Relaxed structures: LuW on amorphous HfO2

The learned potential PET-MAD made the oxide and the electrode by melting and quenching. DFT then relaxed the atoms toward forces of 0.1 eV/Å.

A periodic stack of oxide and electrode (Hf42Lu27O84W26), relaxed in r2SCAN:
179
Lattice="10.5 0 0 0 10.5 0 0 0 25.8043" pbc="T T T"
Hf 3.467 5.237 0.025
Hf 8.142 0.461 0.118
O 8.416 2.494 0.061
Hf 4.847 10.437 0.208
O 9.929 9.963 0.335
Hf 6.594 6.731 0.426
O 6.775 9.405 0.703
O 2.12 6.683 0.998
O 10.054 7.584 1.068
O 0.782 1.917 1.196
O 4.138 9.026 1.384
O 4.87 5.597 1.503
O 2.84 4.054 1.714
O 0.022 4.299 1.74
O 8.022 6.012 1.9
O 1.461 9.696 1.882
O 5.49 0.791 2.07
O 8.383 0.322 2.218
Hf 2.678 8.078 2.246
Hf 10.008 9.278 2.295
Hf 9.941 6.06 2.383
O 6.202 7.58 2.471
Hf 1.401 3.082 2.785
Hf 6.566 9.517 2.766
Hf 3.96 4.978 3.208
O 0.731 7.569 3.335
O 2.35 1.381 3.532
O 8.525 8.332 3.492
Hf 4.343 1.199 3.643
O 4.764 3.163 3.667
Hf 7.296 6.58 3.837
O 3.266 6.923 3.825
O 7.633 3.243 3.913
Hf 8.567 1.517 3.971
O 4.934 9.749 4.059
O 2.149 4.385 4.24
O 9.161 5.609 4.227
O 10.1 10.397 4.154
O 10.379 2.558 4.271
O 5.659 5.47 4.433
O 7.419 10.419 4.564
Hf 1.57 7.572 5.226
O 2.13 9.435 5.156
Hf 1.208 0.689 5.275
Hf 6.063 3.398 5.384
O 6.643 7.758 5.399
O 5.242 1.397 5.491
Hf 9.147 4.008 5.531
Hf 9.047 9.285 5.686
O 10.253 7.773 5.948
Hf 5.855 9.842 5.949
O 8.354 2.081 6.031
Hf 4.872 6.691 6.077
O 2.316 2.098 6.176
O 4.39 4.179 6.323
O 7.456 4.625 6.402
Hf 2.249 4.107 6.485
O 2.693 6.325 6.46
O 10.412 0.013 6.712
O 0.168 4.428 6.728
O 4.577 8.511 6.815
O 7.642 9.8 7.083
Lu 4.19 1.934 7.548
Lu 7.637 1.325 8.079
Lu 6.158 4.747 8.352
Lu 2.837 6.389 8.746
Lu 4.618 9.388 8.86
Lu 0.522 10.406 8.87
Lu 10.071 4.767 8.957
W 2.499 3.384 9.61
Lu 8.051 8.601 10.081
W 2.853 0.864 10.305
W 5.337 1.851 10.31
W 2.47 8.656 10.545
W 0.182 7.29 10.653
W 4.781 4.246 10.825
W 10.434 2.638 10.853
W 7.746 3.441 10.934
W 4.638 6.959 10.974
W 8.125 0.94 11.115
W 1.678 5.244 11.112
W 7.309 5.947 11.149
W 5.9 10.083 11.446
Lu 0.292 10.249 12.053
W 9.9 4.948 12.205
Lu 2.399 2.58 12.601
W 8.998 7.548 12.81
W 6.194 7.849 12.789
Lu 3.568 9.882 13.012
Lu 1.705 7.336 13.109
Lu 5.927 2.077 13.187
W 7.877 9.905 13.358
Lu 4.2 5.24 13.46
Lu 9.364 2.13 13.765
Lu 7.469 5.16 13.996
W 0.879 4.503 14.482
W 1.341 0.785 14.991
W 10.174 6.743 14.986
W 10.074 9.33 15.043
W 4.638 7.545 15.123
W 2.495 6.195 15.715
W 2.09 8.835 15.68
Lu 3.325 3.079 15.913
Lu 7.487 7.883 15.864
Lu 4.77 10.405 15.928
W 5.29 5.363 16.131
W 0.473 2.748 16.361
Lu 6.343 2.655 16.802
Lu 9.048 4.783 16.943
Lu 8.805 0.601 17.004
Lu 1.672 0.397 17.827
Lu 0.273 7.886 17.796
Lu 3.955 7.747 18.108
Lu 1.541 5.002 18.159
O 9.995 5.908 18.625
Lu 6.151 5.06 18.932
O 8.015 10.336 18.939
O 6.152 2.43 18.981
Hf 6.045 0.266 19.223
Hf 3.949 2.63 19.294
O 7.248 6.867 19.498
O 5.278 8.933 19.535
O 2.104 1.669 19.579
O 2.699 4.221 19.732
O 4.675 6.402 19.735
Hf 0.275 2.561 19.781
O 1.17 9.574 20.008
O 7.939 4.371 20.069
Hf 9.625 10.361 20.17
O 4.224 0.845 20.33
Hf 8.918 6.115 20.356
O 9.61 8.141 20.624
O 8.974 1.985 20.694
O 5.146 3.901 20.674
Hf 6.004 7.633 20.899
Hf 2.441 0.313 21.146
O 6.614 0.939 21.108
Hf 7.018 2.913 21.196
Hf 3.639 5.331 21.16
Hf 1.069 7.924 21.31
O 0.653 3.217 21.7
O 1.852 6.14 21.738
O 6.756 9.124 22.032
O 9.875 5.593 22.078
O 7.707 6.799 22.082
O 2.659 8.918 22.104
O 9.602 10.272 22.219
O 4.604 6.931 22.275
Hf 9.908 1.796 22.655
O 3.064 4.088 22.674
O 2.334 1.208 22.87
O 7.053 4.25 22.854
Hf 6.361 0.369 23.047
Hf 8.571 8.575 22.952
O 7.811 1.913 23.105
O 5.219 2.136 23.122
Hf 1.047 4.732 23.052
O 10.499 7.905 23.332
Hf 8.432 5.545 23.637
O 9.679 3.633 23.717
Hf 3.68 7.985 23.77
Hf 3.393 2.531 23.904
O 4.856 9.646 24.095
O 7.919 10.023 24.156
O 2.35 6.371 24.288
O 0.171 1.415 24.562
Hf 6.619 3.173 24.568
O 7.936 7.321 24.639
O 1.822 3.738 24.878
O 10.314 5.557 24.895
O 2.072 8.983 24.982
O 4.679 3.768 25.098
O 4.807 6.877 25.142
O 6.274 1.199 25.224
Hf 0.723 7.379 25.172
O 7.196 4.983 25.331
O 3.238 1.113 25.594
Hf 10.342 3.284 25.651
Hf 1.335 0.288 25.793

A periodic stack of oxide and electrode (Hf42Lu27O84W26), relaxed in r2SCAN:
179
Lattice="10.5 0 0 0 10.5 0 0 0 25.2473" pbc="T T T"
Hf 5.531 3.156 0.03
O 6.68 8.849 0.033
O 0.648 0.735 0.105
O 9.331 8.005 0.058
Hf 7 0.312 0.276
O 5.009 1.127 0.35
O 7.465 2.342 0.33
Hf 2.522 7.3 0.723
O 1.073 5.774 0.823
O 3.805 8.976 0.953
O 4.075 3.123 1.506
O 8.581 10.437 1.535
O 10.025 3.423 1.64
O 6.242 4.277 1.649
O 7.108 6.848 1.63
Hf 5.513 8.183 1.673
O 4.138 6.482 1.757
O 2.498 0.745 1.906
Hf 0.406 1.537 1.963
O 1.424 8.421 1.964
Hf 9.87 8.676 1.95
O 6.016 10.178 2.163
Hf 7.92 3.218 2.257
Hf 4.508 1.324 2.518
O 9.612 6.705 2.475
Hf 0.255 5.074 2.631
Hf 4.418 4.679 2.735
O 6.504 1.944 2.958
O 0.184 10.353 2.983
O 2.363 4.808 3.123
O 9.005 1.816 3.44
Hf 7.66 0.212 3.549
O 8.57 4.708 3.481
O 8.52 8.703 3.546
Hf 7.738 6.623 3.579
O 1.09 2.406 3.736
O 5.974 8.024 3.679
Hf 2.033 9.649 3.68
O 3.868 0.101 4.064
O 4.113 2.858 4.104
O 5.836 5.386 4.099
O 0.689 8.038 4.225
O 3.207 8.156 4.639
O 0.592 5.337 4.794
Hf 2.147 3.632 4.954
O 6.224 0.26 5.063
O 8.89 0.025 5.287
Hf 10.276 1.552 5.259
Hf 5.073 8.983 5.259
Hf 1.874 6.864 5.426
O 8.693 6.865 5.411
O 1.131 10.471 5.407
Hf 9.735 8.674 5.499
O 3.209 5.245 5.807
Hf 4.702 1.552 5.892
Hf 5.332 5.321 6.019
O 0.397 3.33 6.186
Hf 9.404 4.858 6.311
O 2.784 2.233 6.367
O 5.316 7.288 6.409
O 7.313 5.073 6.594
O 5.092 3.417 6.71
O 0.827 7.904 6.721
O 4.063 10.225 6.692
Lu 7.937 0.243 7.264
Lu 7.388 7.378 7.316
Lu 1.94 0.469 7.55
Lu 6.961 3.26 7.865
W 10.128 2.388 8.135
Lu 3.295 3.61 8.295
Lu 4.997 9.626 8.599
Lu 0.275 7.641 8.709
Lu 8.514 5.608 9.611
W 9.874 0.211 9.819
W 7.819 9.146 9.768
W 6.574 1.26 9.943
W 4.085 1.562 10.216
W 1.366 2.198 10.169
Lu 4.121 6.553 10.249
W 0.95 4.787 10.403
W 5.792 3.898 10.489
Lu 8.89 2.855 10.836
Lu 2.331 9.583 10.86
W 3.453 3.84 11.461
W 5.226 9.987 11.502
Lu 10.175 8.266 11.662
Lu 6.949 7.456 12.033
W 8.047 10.403 11.958
W 0.132 1 12.458
W 9.43 5.428 12.536
W 0.994 3.637 12.64
Lu 2.018 6.368 12.82
Lu 6.167 2.082 12.901
Lu 3.19 1.281 13.13
Lu 5.444 5.061 13.417
W 3.849 8.498 13.408
W 8.895 3.214 13.717
W 1.398 9.674 13.857
W 6.195 9.789 13.918
W 8.943 0.691 14.336
Lu 9.123 8.236 14.519
W 3.142 3.904 14.619
W 1.001 2.491 14.877
W 8.118 5.516 14.882
W 0.163 5.343 15.021
W 6.099 7.546 15.122
W 3.64 6.526 15.349
W 1.529 7.801 15.524
Lu 3.909 9.989 15.875
Lu 5.728 2.633 16.295
Lu 9.091 3.048 16.497
Lu 7.272 10.036 16.572
Lu 0.44 10.479 16.648
Lu 1.979 4.565 17.395
Lu 9.477 7.043 17.51
Lu 5.937 6.193 17.694
Lu 2.389 8.254 18.484
O 9.248 2.634 18.65
O 2.123 2.708 18.679
O 7.506 9.923 18.711
Hf 3.757 1.558 18.813
O 5.537 2.568 18.818
O 0.774 0.261 18.907
Hf 7.475 1.547 19.005
O 7.699 6.542 19.14
O 0.145 7.949 19.134
O 2.253 6.055 19.241
O 4.718 7.657 19.153
O 3.7 10.106 19.16
Hf 8.866 4.629 19.405
O 5.111 5.022 19.411
Hf 5.661 9.509 19.447
Hf 0.446 2.198 19.699
O 0.282 4.254 19.88
Hf 3.906 6.277 20.375
Hf 0.102 9.561 20.43
O 7.559 3.342 20.473
O 6.318 0.803 20.603
O 9.223 0.78 20.658
Hf 5.474 3.453 20.689
Hf 0.708 6.214 20.656
O 1.933 8.331 20.748
O 3.808 2.276 20.864
Hf 7.654 7.112 21.081
O 6.265 8.649 21.241
O 9.172 8.45 21.333
O 8.977 5.503 21.402
O 1.087 2.02 21.584
O 3.983 4.635 21.683
O 6.39 5.605 21.884
Hf 7.665 1.166 22.155
O 1.439 4.776 22.174
O 4.231 7.299 22.162
Hf 2.65 3.097 22.471
O 0.694 9.854 22.451
O 6.405 2.81 22.656
Hf 2.35 8.142 22.747
O 9.055 2.603 22.827
Hf 7.926 4.273 22.76
O 0.446 7.091 22.818
O 7.757 7.729 23.205
Hf 5.665 8.772 23.25
O 6.476 0.124 23.449
Hf 0.243 1.436 23.413
Hf 4.738 5.589 23.376
Hf 9.683 8.693 23.4
O 3.813 9.473 23.503
O 8.994 0.136 23.599
O 2.5 1.358 23.643
Hf 0.687 5.265 24.031
O 0.909 3.297 24.083
O 4.021 3.813 24.064
O 2.737 6.396 24.088
O 9.089 5.332 24.196
O 6.559 4.852 24.326
O 5.46 7.084 24.518
O 1.634 8.766 24.642
Hf 7.597 6.693 24.945
Hf 2.717 0.003 25.087

A periodic stack of oxide and electrode (Hf42Lu27O84W26), relaxed in r2SCAN:
179
Lattice="10.5 0 0 0 10.5 0 0 0 25.235" pbc="T T T"
Hf 2.949 9.916 0.092
O 2.176 7.81 0.151
O 1.452 0.797 0.403
Hf 1.082 4.494 0.454
O 9.673 5.385 0.732
Hf 6.117 9.066 0.664
O 10.405 2.852 0.789
O 7.647 2.515 0.996
O 7.171 5.279 0.988
O 4.417 2.363 1.135
O 7.772 7.943 1.417
O 4.255 5.985 1.567
O 10.275 9.311 1.718
Hf 10.412 0.919 1.76
Hf 6.008 1.322 1.81
O 1.549 5.96 1.823
Hf 8.644 4.05 1.894
O 2.308 3.639 2.039
O 2.7 9.339 2.047
Hf 1.254 7.909 2.109
Hf 6.102 6.513 2.35
O 5.344 8.436 2.509
O 7.57 0.06 2.662
Hf 8.71 8.868 3.029
O 1.349 0.755 3.117
Hf 2.978 2.054 3.077
O 9.499 2.268 3.114
Hf 3.111 5.296 3.114
O 4.502 0.691 3.284
O 7.274 4.932 3.355
O 9.797 4.773 3.48
O 6.542 2.367 3.614
O 10.166 7.461 3.716
Hf 3.943 9.217 3.734
O 2.428 7.566 3.825
O 7.459 7.586 3.949
O 4.952 5.831 4.004
O 3.951 3.521 4.132
O 9.628 10.25 4.209
Hf 8.148 1.314 4.383
Hf 8.565 6.055 4.512
O 1.761 5.156 4.689
O 1.664 2.453 4.762
Hf 6.028 4.047 4.835
Hf 10.344 3.529 5.026
Hf 0.883 0.371 5.212
O 8.285 3.429 5.349
O 3.026 10.447 5.302
Hf 1.086 7.022 5.459
O 4.649 8.428 5.494
O 9.842 1.622 5.845
O 7.14 0.299 5.885
O 7.008 5.731 5.965
O 9.882 5.944 6.048
O 0.933 8.99 6.05
Hf 2.728 3.819 6.051
Hf 5.031 0.815 6.274
O 6.052 2.655 6.358
O 4.525 4.807 6.398
Hf 5.165 6.758 6.549
O 3.615 2.215 6.727
O 0.854 3.827 6.796
O 2.48 6.814 6.881
Lu 2.972 9.055 7.171
Lu 7.956 2.136 7.372
Lu 8.4 5.709 7.732
Lu 7.431 9.375 7.683
Lu 4.905 3.393 8.151
Lu 0.584 2.899 8.66
W 5.257 0.126 8.994
Lu 0.145 9.604 9.005
Lu 2.687 6.362 9.177
W 5.207 8.075 9.202
W 2.9 1.079 9.271
W 8.427 3.512 9.914
W 8.376 0.778 9.972
Lu 5.832 5.456 10.329
W 2.679 9.246 10.253
W 6.262 2.179 10.408
Lu 8.803 6.936 10.716
W 3.371 3.409 10.802
W 6.718 9.445 11.06
Lu 0.835 1.255 11.511
Lu 0.565 4.636 11.583
W 4.42 8.005 11.701
Lu 4.349 0.653 11.979
W 1.439 7.48 12.119
W 8.086 4.427 12.321
W 3.44 5.572 12.35
Lu 9.476 9.314 12.438
W 5.383 3.529 12.576
Lu 7.904 1.458 12.716
Lu 6.451 6.687 13.336
W 2.107 9.625 13.254
W 9.473 6.308 13.697
W 6.156 9.536 13.733
Lu 2.664 2.724 13.808
W 3.645 7.894 14.199
W 1.724 5.699 14.382
Lu 9.993 3.311 14.553
W 5.532 1.446 14.733
W 7.025 3.558 14.661
W 0.002 0.372 14.852
W 0.643 8.298 14.894
W 8.397 8.635 14.973
Lu 4.548 4.973 15.272
W 7.984 0.738 15.486
Lu 2.924 10.497 15.931
W 10.334 5.908 16.064
Lu 7.44 6.055 16.434
Lu 5.932 9.31 16.691
Lu 2.253 3.639 17.003
Lu 2.42 7.123 17.076
Lu 5.83 2.384 17.456
Lu 9.792 9.502 17.457
Lu 9.378 2.624 17.669
O 4.088 3.319 18.482
O 6.655 6.34 18.567
O 3.813 7.343 18.749
O 1.023 2.948 18.761
O 7.493 2.88 18.814
Hf 4.534 5.513 18.869
O 1.091 6.961 18.916
O 6.144 9.198 18.919
O 0.69 10.154 19.164
O 9.163 8.4 19.355
Hf 7.697 4.778 19.472
Hf 1.089 5.037 19.536
Hf 4.271 8.954 19.744
O 9.36 1.485 19.79
Hf 7.322 7.877 19.905
O 9.626 4.691 20.029
Hf 0.831 1.406 20.072
Hf 0.527 8.334 20.228
O 5.692 1.623 20.285
Hf 4.207 2.894 20.432
O 5.689 4.496 20.397
O 2.996 4.907 20.411
O 2.883 1.391 20.594
Hf 7.622 1.709 20.704
O 5.364 7.506 20.815
O 2.416 9.026 20.784
O 7.683 6.098 21.079
O 7.86 3.52 21.487
O 0.545 6.492 21.538
O 0.934 3.812 21.558
O 7.469 8.88 21.689
O 4.693 9.819 21.722
O 0.886 1.002 22.124
Hf 9.669 4.719 22.145
O 10.298 8.896 22.093
Hf 2.861 0.03 22.167
O 4.098 3.63 22.403
Hf 6.371 4.829 22.401
O 7.912 0.809 22.505
Hf 2.416 4.862 22.571
Hf 5.719 8.33 22.621
O 2.888 6.792 22.997
Hf 8.781 9.471 23.245
O 8.113 5.372 23.441
O 5.495 6.357 23.359
Hf 0.999 7.601 23.366
O 9.495 3.002 23.469
O 1.92 9.459 23.565
O 6.143 3.214 23.809
O 0.721 5.43 23.809
O 3.59 0.984 23.86
Hf 0.474 1.741 23.935
O 1.932 3.109 24.143
O 7.241 8.418 24.124
Hf 7.724 1.962 24.277
Hf 4.1 2.869 24.431
O 9.741 7.857 24.374
O 4.575 8.781 24.447
O 9.419 0.503 24.637
O 3.388 4.819 24.648
Hf 4.044 6.728 24.919
O 6.616 0.483 25.087
Hf 8.175 6.596 25.052

A periodic stack of oxide and electrode (Hf42Lu27O84W26), relaxed in r2SCAN:
179
Lattice="10.5 0 0 0 10.5 0 0 0 25.6962" pbc="T T T"
O 8.949 8.892 0.028
O 4.661 0.702 0.14
Hf 5.74 4.823 0.12
O 9.371 0.725 0.268
Hf 3.102 2.053 0.263
O 1.13 1.651 0.556
Hf 3.438 7.602 0.569
Hf 7.396 7.626 0.601
O 9.375 6.389 0.919
O 7.069 0.285 1.049
O 9.026 3.294 1.076
O 1.728 6.532 1.207
O 5.437 8.265 1.166
O 4.238 5.869 1.329
O 6.955 5.838 1.71
O 3.14 9.169 1.73
O 0.581 9.789 1.727
Hf 7.274 2.317 1.77
O 2.884 3.386 1.831
Hf 5.132 10.203 1.863
O 5.66 3.643 1.953
Hf 9.066 9.995 1.972
O 3.426 1.071 2.387
Hf 9.114 5.013 2.416
O 7.812 8.503 2.484
Hf 2.485 5.171 2.59
O 0.476 4.328 2.843
O 8.592 1.055 3.095
Hf 1.94 10.408 3.067
O 5.917 1.429 3.175
Hf 5.433 5.575 3.185
O 7.893 3.601 3.26
Hf 4.243 2.864 3.432
O 5.169 9.55 3.782
O 3.537 6.509 3.871
O 8.656 6.154 4.017
O 9.895 9.265 4
O 0.759 1.242 4.088
Hf 7.89 7.958 4.394
O 2.567 4.035 4.477
Hf 0.6 3.281 4.612
O 2.304 9.145 4.597
O 5.72 4.296 4.729
O 0.905 6.491 4.667
O 6.053 7.132 4.651
Hf 4.21 8.21 4.949
Hf 9.308 0.527 5.012
O 4.068 1.682 5.065
Hf 5.634 0.579 5.205
Hf 7.752 3.603 5.225
O 7.595 9.854 5.365
O 9.453 2.403 5.633
Hf 0.637 8.49 5.664
Hf 2.419 5.725 5.781
Hf 9.896 5.72 6.034
O 9.199 7.69 6.002
O 6.872 1.99 6.11
O 4.678 9.639 6.302
O 3.961 6.823 6.447
O 0.979 4.304 6.516
O 7.961 5.089 6.582
O 10.224 10.111 6.631
Lu 5.791 5.813 6.884
O 1.17 7.019 6.993
Lu 8.106 8.924 7.492
Lu 6.79 2.22 8.307
Lu 4.534 9.521 8.434
Lu 1.029 3.983 8.789
Lu 8.348 5.568 8.842
Lu 10.384 0.141 9.014
Lu 0.976 7.534 9.114
W 6.3 7.468 9.409
W 5.576 4.792 9.818
W 7.15 10.255 9.773
W 8.84 8.426 10.426
W 2.512 9.789 10.458
W 3.428 4.036 10.976
Lu 3.655 6.972 11.089
Lu 5.058 1.483 11.157
Lu 8.05 3.493 11.187
W 7.041 6.387 11.518
W 5.928 9.022 11.584
Lu 1.652 1.739 11.811
W 0.596 9.053 11.783
Lu 10.264 6.04 11.954
Lu 8.725 0.595 12.147
W 5.32 4.549 12.605
Lu 3.231 9.506 13.36
Lu 8.499 8.329 13.544
W 5.547 7.235 13.626
W 6.243 0.052 13.759
Lu 2.514 5.012 13.794
W 7.805 5.307 13.794
W 4.383 2.442 13.924
W 6.974 2.725 13.883
Lu 10.031 3.133 14.256
W 0.943 7.844 14.513
W 0.224 10.394 14.476
W 2.069 1.624 14.69
W 9.932 6.027 15.031
W 8.31 0.673 15.331
W 5.223 4.807 15.475
W 3.85 7.152 15.501
W 4.175 0.488 15.711
W 6.923 6.68 15.774
W 5.82 9.039 15.795
W 6.279 2.089 16.214
Lu 9.19 8.499 16.73
Lu 8.288 4.327 16.843
Lu 1.526 5.401 16.909
Lu 2.057 9.318 16.883
Lu 0.227 1.835 17.073
Lu 3.272 2.797 17.082
Lu 5.386 7.363 18.145
Lu 5.444 0.19 18.355
Lu 5.682 4.066 18.479
O 0.292 8.654 18.506
Hf 7.946 2.035 19.145
O 7.8 4.108 19.232
O 1.619 5.509 19.168
O 3.585 7.651 19.407
Hf 10.468 10.405 19.391
O 3.723 3.772 19.538
O 5.87 2.042 19.568
O 10.005 2.132 19.711
Hf 0.165 6.936 19.677
O 5.959 8.939 19.745
O 5.654 5.778 19.932
O 3.927 0.243 19.984
O 8.498 0.017 20.096
Hf 1.029 3.549 20.113
O 8.663 7.496 20.126
Hf 3.433 5.777 20.26
O 9.914 5.223 20.641
Hf 7.656 5.685 20.555
Hf 4.252 2.142 20.797
Hf 4.066 8.968 20.852
O 2.246 2.231 21.054
O 1.393 7.496 21.056
Hf 7.46 8.961 21.124
O 0.551 0.234 21.28
O 7.638 2.145 21.453
O 2.274 4.832 21.715
Hf 9.353 1.231 21.976
O 3.93 7.004 21.982
O 7.041 7.122 21.97
O 0.008 2.993 22.14
O 4.99 3.426 22.278
O 5.552 9.2 22.283
O 7.94 4.653 22.413
O 2.711 9.421 22.403
O 4.005 1.078 22.582
Hf 1.935 0.973 22.672
Hf 9.914 4.813 22.679
O 8.387 9.962 22.693
Hf 2.082 7.502 22.96
Hf 6.795 2.887 23.189
O 0.087 6.667 23.273
Hf 3.321 4.299 23.482
Hf 5.71 7.27 23.46
O 0.18 0.644 23.757
O 6.293 0.992 23.811
O 8.653 2.025 23.853
O 2.133 2.698 24.009
O 4.953 5.471 23.958
Hf 4.625 10.256 23.958
O 2.368 5.911 24.348
O 4.016 8.196 24.402
O 6.546 8.909 24.625
Hf 7.882 10.472 24.63
O 2.603 0.205 24.668
O 10.368 4.5 24.686
O 6.943 6.342 24.867
O 1.347 8.271 24.895
O 4.18 3.541 25.21
Hf 10.116 2.554 25.276
O 6.859 3.288 25.261
Hf 0.423 6.407 25.339
Hf 0.789 10.167 25.413

A periodic stack of oxide and electrode (Hf42Lu27O84W26), relaxed in r2SCAN:
179
Lattice="10.5 0 0 0 10.5 0 0 0 25.7357" pbc="T T T"
Hf 7.326 6.814 -0.002
Hf 6.005 3.741 0.111
Hf 1.465 1.227 0.16
Hf 4.763 9.913 0.247
Hf 10.132 8.594 0.397
O 9.904 1.854 0.722
Hf 7.918 1.067 0.845
O 7.837 4.936 0.841
O 1.164 9.881 0.921
O 5.893 1.788 0.961
O 0.297 4.458 1.227
O 8.86 7.314 1.37
O 8.956 9.867 1.513
O 0.856 7.454 1.591
O 2.685 5.354 1.78
O 6.413 9.9 1.825
O 1.608 2.069 1.998
O 6.543 6.974 1.961
O 5.643 4.244 2.082
O 3.925 9.067 2.099
O 7.922 2.437 2.429
Hf 10.099 2.834 2.54
Hf 2.017 8.869 2.535
Hf 7.823 8.528 2.687
Hf 7.279 5.237 2.808
Hf 1.026 5.693 2.796
O 4.122 1.076 2.978
Hf 5.698 2.434 3.006
O 9.283 4.632 3.254
Hf 5.134 9.953 3.701
O 1.523 10.399 3.709
Hf 2.441 2.033 3.821
O 1.167 3.735 3.854
O 1.876 7.397 3.942
O 9.686 1.577 4.07
O 8.011 6.572 4.202
O 6.43 1.004 4.337
O 4.121 3.141 4.259
O 9.202 9.025 4.27
O 6.548 8.702 4.361
O 6.765 3.784 4.506
Hf 10.38 10.456 5.027
O 5.047 6.198 5.077
Hf 9.391 5.202 5.229
Hf 7.934 2.08 5.328
O 4.015 9.588 5.371
O 1.664 1.574 5.709
Hf 4.864 4.39 5.693
Hf 1.031 7.304 5.795
Hf 8.051 7.845 5.782
O 9.553 3.272 6.155
Hf 4.64 7.788 6.178
O 9.001 0.549 6.421
O 3.019 4.351 6.435
O 0.939 9.335 6.404
O 0.549 5.361 6.522
Hf 1.246 3.385 6.74
O 2.817 7.117 6.688
O 8.116 5.956 6.764
O 6.467 8.092 6.987
Lu 2.638 0.105 7.085
O 7.095 2.428 7.091
Lu 9.003 2.019 8.18
Lu 3.095 5.636 8.297
Lu 9.772 5.771 8.277
Lu 6.63 6.487 8.439
Lu 10.163 9.203 8.515
Lu 5.934 3.004 8.809
W 3.206 2.349 9.25
W 0.852 3.226 9.611
Lu 4.906 10.043 9.64
W 2.174 8.404 9.837
W 1.676 0.431 10.075
W 0.736 5.786 10.589
W 9.047 3.783 10.71
W 7.673 8.991 10.731
W 8.503 6.524 10.841
W 9.678 0.982 10.871
W 3.209 4.43 10.929
W 7.184 1.008 11.217
Lu 4.824 7.016 11.153
W 0.213 8.269 11.4
Lu 3.963 1.632 12.017
Lu 6.482 4.215 11.994
W 3.027 9.096 12.173
W 2.201 6.259 12.546
Lu 1.057 3.383 12.603
W 5.721 9.601 12.598
W 7.004 7.219 12.941
W 8.66 2.234 13.148
Lu 0.859 0.456 13.225
Lu 9.479 5.727 13.45
Lu 8.737 9.517 13.363
W 1.388 8.209 14.012
W 6.163 1.414 14.112
Lu 4.12 4.189 14.154
W 3.698 10.32 14.445
Lu 4.43 7.461 14.611
W 2.468 1.981 15.038
W 6.468 9.605 15.186
W 10.397 2.666 15.329
Lu 1.316 5.361 15.334
W 8.562 0.952 15.486
W 7.536 7.251 15.489
W 9.98 7.965 15.589
Lu 7.41 3.872 15.692
Lu 0.912 10.448 16.392
Lu 4.323 0.348 17.294
Lu 2.407 3.158 17.531
Lu 1.928 7.686 17.465
Lu 9.269 5.852 17.685
Lu 5.772 6.26 17.739
Lu 8.356 9.126 17.781
O 7.026 4.523 17.928
Lu 9.57 2.139 18.209
O 0.762 6.164 18.7
O 3.112 1.674 18.877
O 9.325 4.104 19.344
O 8.925 7.458 19.419
O 4.722 10.197 19.374
O 5.584 7.425 19.543
O 2.332 8.255 19.535
Hf 1.798 0.049 19.739
O 8.021 1.688 19.772
O 7.549 9.639 19.786
O 5.547 2.645 19.867
Hf 7.325 3.723 19.854
Hf 0.756 4.542 19.979
O 2.874 4.471 20.248
Hf 0.324 7.465 20.301
Hf 6.142 0.665 20.496
Hf 4.176 8.56 20.515
Hf 3.591 2.608 20.71
O 6.969 5.546 20.737
Hf 7.318 7.652 20.797
Hf 9.129 0.026 20.904
O 0.362 9.507 20.873
O 1.691 1.774 20.971
O 2.866 9.906 21.472
O 5.816 9.206 21.642
O 4.712 1.373 21.908
O 7.598 3.43 21.906
O 0.89 4.32 22.016
O 7.372 0.56 22.147
O 8.606 8.776 22.135
O 9.776 1.333 22.228
Hf 2.621 5.467 22.198
O 3.558 7.522 22.217
O 1.117 7.267 22.303
O 4.697 5.315 22.464
O 3.047 3.164 22.728
Hf 6.651 5.054 22.732
Hf 0.951 2.398 22.831
O 6.543 7.206 22.849
Hf 2.074 9.085 23.15
Hf 8.082 2.069 23.37
Hf 9.83 6.999 23.38
Hf 7.063 9.388 23.481
O 9.724 3.173 23.708
O 1.656 0.616 23.786
O 5.978 3.052 23.79
Hf 4.304 1.934 23.88
Hf 4.615 7.075 23.916
O 8.294 5.558 24.087
O 0.401 8.642 24.249
O 5.496 0.212 24.256
O 2.937 5.944 24.288
O 8.087 0.318 24.638
O 3.474 8.752 24.608
O 0.289 5.728 24.682
O 8.507 8.125 24.695
O 1.377 3.036 24.908
O 5.786 5.632 24.932
O 5.933 8.313 25.143
O 7.844 2.833 25.324
Hf 9.53 4.265 25.329
O 3.993 3.538 25.429
O 3.463 0.917 25.669
Hf 2.302 4.686 25.706
